Relaxed structures from a DFT study of the reaction Ta-N + HF → Ta-F + H-N of one molecule with one Ta-N bond in amorphous Ta3N5

They can include metastable forms, forms that only their symmetry keeps from distorting, and reference structures, such as a clean host or a free molecule. Many lattices were held, and may come from another functional. Learned potentials proposed many of the starting structures, and made any amorphous part.

A cell of the film after the reaction (1 F, 1 H, 70 N and 42 Ta atoms), relaxed in r2SCAN+rVV10:
114
Lattice="11.4739 -0.0054 -0.1285 -0.0057 10.9407 -0.2157 -0.1286 -0.2214 11.2567" pbc="T T T"
Ta 7.079 1.769 -0.097
N 1.308 8.039 -0.139
Ta 4.037 4.383 -0.027
Ta 6.94 5.03 0.059
N 3.867 7.211 0.276
N 10.649 3.222 0.521
Ta 2.184 1.704 0.641
Ta 10.99 8.633 0.608
N 10.06 10.36 0.582
N 9.867 7.059 0.923
N 5.718 8.876 0.873
N 7.612 3.367 0.981
N 7.061 6.723 1.004
N 2.632 3.545 1.09
Ta 10.594 1.34 1.215
Ta 10.941 5.094 1.202
N 6.918 0.628 1.327
N 5.065 5.07 1.473
N 3.432 0.56 1.58
N 1.209 5.974 1.57
Ta 2.34 7.571 1.552
Ta 5.306 10.622 1.575
N 0.863 1.076 2.155
Ta 5.312 7.156 2.189
N 0.783 8.962 2.341
N 3.52 9.053 2.465
Ta 8.411 6.862 2.631
Ta 2.054 10.529 2.584
N 9.459 4.956 2.746
N 9.46 1.64 2.787
Ta 8.35 3.218 2.838
Ta 2.221 4.673 2.833
N 0.361 4.06 2.852
N 3.441 6.481 2.994
Ta 5.344 4.17 3.275
N 7.708 8.485 3.323
N 6.653 5.882 3.379
N 5.717 10.66 3.534
N 6.558 2.661 3.552
N 3.633 3.345 3.594
N 10.171 7.516 3.85
N 5.321 7.814 4.246
Ta 3.397 8.369 4.347
Ta 10.802 4.292 4.36
Ta 0.083 8.74 4.37
N 2.059 10.319 4.471
N 10.506 10.422 4.531
Ta 10.052 1.404 4.741
N 1.92 4.712 4.831
Ta 6.742 9.28 4.79
Ta 5.899 1.344 4.915
N 9.019 3.319 4.855
N 1.718 7.537 4.928
N 0.115 2.495 5.114
N 5.081 4.726 5.154
Ta 6.197 6.316 5.43
N 8.138 5.906 5.475
N 4.06 1.677 5.63
Ta 3.455 3.755 5.705
N 11.026 5.516 5.851
Ta 9.657 6.997 5.864
N 7.02 0.121 6.028
N 8.533 8.78 6.005
N 4.003 9.362 5.958
Ta 1.635 6.062 6.2
Ta 3.089 0.167 6.274
N 6.818 2.56 6.311
N 11.254 8.498 6.291
Ta 9.959 10.105 6.487
Ta 7.902 4.06 6.631
N 9.77 1.211 6.697
N 6.201 8.128 6.656
N 3.481 5.799 6.794
Ta 0.402 2.363 7.112
N 1.666 3.829 7.223
N 1.508 0.814 7.279
N 6.463 5.305 7.31
Ta 7.819 1.291 7.557
Ta 4.641 8.973 7.83
N 4.342 3.286 7.931
N 9.523 7.074 7.924
Ta 7.714 8.51 8.009
N 11.217 10.323 8.15
N 3.851 -0.009 8.247
N 8.538 3.106 8.167
Ta 4.768 5.188 8.195
N 8.602 10.286 8.194
N 1.046 6.489 8.272
Ta 0.172 8.324 8.403
N 11.192 2.972 8.684
N 4.276 7.356 8.857
N 2.015 9 8.861
Ta 0.969 4.662 8.99
Ta 1.672 0.028 9.141
N 6.498 1.063 9.08
Ta 4.48 1.744 9.108
N 6.098 9.243 9.095
H 6.397 0.018 9.216
Ta 9.36 6.579 9.818
N 7.626 7.413 9.773
Ta 10.05 10.578 9.813
Ta 9.725 3.335 9.927
N 2.65 5.03 9.86
Ta 2.567 7.12 9.915
N 10.422 8.469 9.885
N 2.699 1.633 10.021
N 5.462 5.484 10.084
N 8.397 4.818 10.185
N 10.946 5.101 10.231
Ta 5.767 7.633 10.439
N 9.018 1.307 10.527
N 0.458 0.447 10.736
N 5.26 2.842 10.745
F 4.975 0.253 10.868
